Relaxed structures from a DFT study of ClF3 adsorbed on amorphous SiO2 with 4.1 OH per nm²

They can include metastable forms and reference structures, such as a clean host or a free molecule. Learned potentials proposed many of the starting structures, and made any amorphous part.

A slab (ClF3H12O60Si29), relaxed in r2SCAN+rVV10 with the first 34 atoms held:
105
Lattice="12.0481 0 0 -0.1842 12.0409 0 0 0 32" pbc="T T F"
H 6.495 8.504 5
H 1.397 2.37 5.221
H 5.891 4.253 5.189
H 11.44 11.547 5.236
O 0.269 11.591 5.618
O 0.771 2.226 5.933
O 8.161 3.645 6.092
H 10.633 4.226 6.212
Si 6.606 3.958 6.436
Si 6.571 8.685 6.449
Si 0.771 0.764 6.654
O 7.192 10.182 6.744
H 2.94 4.14 6.884
Si 9.444 3.98 7.027
O 5.941 2.668 7.147
O 7.549 7.546 7.092
O 5.076 8.57 7.086
O 2.237 0.405 7.21
O 6.488 5.182 7.481
O 9.145 0.083 7.704
O 11.695 0.874 7.784
O 9.067 5.368 7.81
O 3.884 10.753 7.875
O 9.703 2.679 7.951
Si 7.654 6.183 7.968
Si 7.948 10.878 8
Si 3.326 0.06 8.346
Si 10.2 1.178 8.301
Si 4.285 9.267 8.312
O 8.806 9.659 8.647
O 2.967 8.441 8.835
O 6.863 11.426 9.101
O 5.329 9.28 9.562
O 2.308 11.819 9.685
Si 3.008 4.283 8.331
O 2.986 5.878 8.473
O 4.471 1.165 8.662
Si 5.366 2.516 8.669
O 4.385 3.748 8.987
O 1.808 3.545 9.138
O 7.32 6.419 9.535
Si 2.844 7.021 9.573
O 6.534 2.624 9.806
O 10.357 1.099 9.903
Si 9.194 9.469 10.215
O 1.397 6.814 10.279
O 10.682 9.99 10.499
O 11.739 3.276 10.571
O 4.133 7.027 10.571
Si 1.31 3.303 10.666
O 8.996 7.959 10.717
Si 7.105 11.491 10.704
O 9.047 3.179 10.789
Si 10.458 2.365 10.918
Si 4.957 8.4 10.911
O 7.971 0.861 11.03
Si 7.609 2.433 11.009
Si 7.651 7.078 10.967
Si 2.013 0.272 11.143
O 8.181 10.363 11.106
O 1.948 1.905 11.234
O 0.336 11.772 11.385
O 6.404 7.995 11.491
O 1.735 4.583 11.59
Si 1.19 6.115 11.735
O 5.862 11.327 11.724
O 3.965 9.256 11.85
Si 11.437 10.55 11.811
O 7.939 6.041 12.165
O 11.727 6.115 12.336
O 2.766 11.614 12.267
O 10.726 1.809 12.409
O 0.232 9.293 12.364
O 7.12 2.75 12.518
O 1.975 7.156 12.716
O 10.371 11.195 12.888
Si 3.362 10.267 12.966
Si 10.264 0.669 13.44
Si 1.175 8.427 13.372
H 7.976 10.342 13.389
Si 5.942 11.271 13.378
Si 8.252 6.435 13.726
O 9.715 7.166 13.744
O 8.724 0.919 13.797
Si 11.203 6.565 13.831
O 7.13 10.256 13.845
Si 7.363 1.847 13.874
O 2.279 9.478 13.886
O 4.568 10.668 13.943
O 6.209 0.723 13.953
F 0.913 3.39 14.106
H 7.02 8.297 14.146
F 2.966 2.227 14.445
O 7.123 7.364 14.38
O 0.149 7.729 14.418
Cl 1.431 1.734 14.577
O 8.381 5.076 14.611
H 11.786 4.563 14.701
O 11.197 0.916 14.774
O 11.126 5.269 14.808
H 9.299 4.908 14.892
F 1.972 0.171 15.034
H 7.566 3.688 15.07
O 7.311 2.75 15.183
H 11.213 0.237 15.454

A slab (ClF3H12O60Si29), relaxed in r2SCAN+rVV10 with the first 34 atoms held:
105
Lattice="12.0481 0 0 -0.1842 12.0409 0 0 0 32" pbc="T T F"
H 6.495 8.504 5
H 1.397 2.37 5.221
H 5.891 4.253 5.189
H 11.44 11.547 5.236
O 0.269 11.591 5.618
O 0.771 2.226 5.933
O 8.161 3.645 6.092
H 10.633 4.226 6.212
Si 6.606 3.958 6.436
Si 6.571 8.685 6.449
Si 0.771 0.764 6.654
O 7.192 10.182 6.744
H 2.94 4.14 6.884
Si 9.444 3.98 7.027
O 5.941 2.668 7.147
O 7.549 7.546 7.092
O 5.076 8.57 7.086
O 2.237 0.405 7.21
O 6.488 5.182 7.481
O 9.145 0.083 7.704
O 11.695 0.874 7.784
O 9.067 5.368 7.81
O 3.884 10.753 7.875
O 9.703 2.679 7.951
Si 7.654 6.183 7.968
Si 7.948 10.878 8
Si 3.326 0.06 8.346
Si 10.2 1.178 8.301
Si 4.285 9.267 8.312
O 8.806 9.659 8.647
O 2.967 8.441 8.835
O 6.863 11.426 9.101
O 5.329 9.28 9.562
O 2.308 11.819 9.685
Si 3.012 4.297 8.331
O 3.01 5.893 8.46
O 4.471 1.164 8.66
Si 5.362 2.516 8.665
O 4.382 3.748 8.987
O 1.806 3.597 9.159
O 7.32 6.419 9.535
Si 2.85 7.021 9.574
O 6.531 2.628 9.799
O 10.347 1.091 9.902
Si 9.2 9.472 10.215
O 1.409 6.785 10.284
O 10.686 9.992 10.498
O 11.731 3.269 10.555
O 4.135 7.029 10.577
Si 1.299 3.31 10.674
O 9 7.959 10.715
Si 7.108 11.488 10.705
O 9.047 3.18 10.771
Si 10.454 2.355 10.919
Si 4.961 8.402 10.912
O 7.956 0.865 11.042
Si 7.613 2.439 10.992
Si 7.655 7.081 10.965
Si 2.013 0.282 11.143
O 8.184 10.364 11.103
O 1.955 1.916 11.218
O 0.337 11.785 11.369
O 6.408 7.996 11.492
O 1.69 4.571 11.652
O 5.869 11.317 11.731
Si 1.18 6.122 11.752
Si 11.433 10.572 11.809
O 3.971 9.259 11.851
O 7.937 6.038 12.161
O 2.77 11.624 12.266
O 10.714 1.818 12.408
O 11.717 6.141 12.36
O 0.242 9.313 12.351
O 7.126 2.772 12.505
O 1.967 7.172 12.724
O 10.374 11.217 12.876
Si 3.372 10.279 12.959
Si 1.177 8.46 13.369
Si 5.956 11.269 13.382
Si 10.323 0.681 13.492
H 8.024 10.405 13.528
Si 8.247 6.432 13.721
O 9.698 7.178 13.742
O 8.758 0.963 13.825
Si 7.389 1.84 13.826
Si 11.199 6.618 13.846
O 6.233 0.731 13.945
O 2.288 9.501 13.885
O 7.135 10.26 13.872
O 4.575 10.679 13.941
H 7.018 8.28 14.171
O 7.109 7.34 14.384
O 0.15 7.772 14.424
O 8.384 5.059 14.597
O 11.233 0.779 14.81
H 9.291 4.883 14.917
O 11.089 5.356 14.864
H 7.588 3.75 14.956
O 7.299 2.808 15.129
H 11.83 4.825 15.157
H 11.027 1.53 15.39
F 10.105 2.927 16.052
Cl 8.633 2.279 16.962
F 7.315 1.676 17.838
F 9.631 1.963 18.221

A slab (ClF3H12O60Si29), relaxed in r2SCAN+rVV10 with the first 34 atoms held:
105
Lattice="12.0481 0 0 -0.1842 12.0409 0 0 0 32" pbc="T T F"
H 6.495 8.504 5
H 1.397 2.37 5.221
H 5.891 4.253 5.189
H 11.44 11.547 5.236
O 0.269 11.591 5.618
O 0.771 2.226 5.933
O 8.161 3.645 6.092
H 10.633 4.226 6.212
Si 6.606 3.958 6.436
Si 6.571 8.685 6.449
Si 0.771 0.764 6.654
O 7.192 10.182 6.744
H 2.94 4.14 6.884
Si 9.444 3.98 7.027
O 5.941 2.668 7.147
O 7.549 7.546 7.092
O 5.076 8.57 7.086
O 2.237 0.405 7.21
O 6.488 5.182 7.481
O 9.145 0.083 7.704
O 11.695 0.874 7.784
O 9.067 5.368 7.81
O 3.884 10.753 7.875
O 9.703 2.679 7.951
Si 7.654 6.183 7.968
Si 7.948 10.878 8
Si 3.326 0.06 8.346
Si 10.2 1.178 8.301
Si 4.285 9.267 8.312
O 8.806 9.659 8.647
O 2.967 8.441 8.835
O 6.863 11.426 9.101
O 5.329 9.28 9.562
O 2.308 11.819 9.685
Si 3.017 4.297 8.331
O 3.015 5.894 8.457
O 4.471 1.165 8.66
Si 5.367 2.515 8.671
O 4.386 3.748 8.986
O 1.809 3.604 9.163
O 7.323 6.421 9.535
Si 2.85 7.019 9.572
O 6.529 2.621 9.812
O 10.358 1.097 9.902
Si 9.202 9.479 10.213
O 1.407 6.782 10.278
O 10.686 10.011 10.491
O 11.729 3.284 10.554
O 4.133 7.028 10.579
Si 1.297 3.316 10.675
O 9.008 7.964 10.71
Si 7.11 11.49 10.705
O 9.043 3.182 10.773
Si 10.453 2.366 10.913
Si 4.962 8.4 10.91
O 7.974 0.859 11.025
Si 7.612 2.431 11.011
Si 7.664 7.085 10.959
Si 2.022 0.285 11.145
O 8.181 10.359 11.104
O 1.947 1.918 11.217
O 0.354 11.772 11.393
O 6.407 7.987 11.493
O 1.684 4.576 11.659
Si 1.177 6.128 11.75
O 5.873 11.32 11.732
Si 11.432 10.568 11.812
O 3.972 9.251 11.856
O 7.972 6.053 12.158
O 2.8 11.639 12.258
O 10.724 1.829 12.404
O 11.713 6.152 12.361
O 0.206 9.288 12.355
O 7.146 2.74 12.527
O 1.966 7.185 12.713
O 10.374 11.214 12.884
Si 3.376 10.285 12.954
Si 1.173 8.462 13.371
Si 5.959 11.267 13.384
Si 10.313 0.694 13.47
H 8.023 10.415 13.501
F 5.621 5.011 13.564
Si 8.245 6.448 13.715
O 8.754 0.911 13.811
Si 11.196 6.62 13.85
O 9.697 7.196 13.775
Si 7.397 1.838 13.88
O 2.255 9.542 13.864
O 7.141 10.238 13.852
O 4.582 10.661 13.942
O 6.242 0.712 13.965
H 7.054 8.366 14.11
O 7.095 7.415 14.328
F 3.473 5.322 14.412
Cl 4.785 6.287 14.4
O 0.155 7.766 14.434
O 11.272 0.953 14.748
O 8.338 5.126 14.651
O 11.102 5.334 14.851
H 11.851 4.747 14.976
H 9.239 4.945 14.966
H 7.511 3.696 15.055
O 7.349 2.743 15.19
F 3.843 7.483 15.223
H 11.195 0.386 15.517
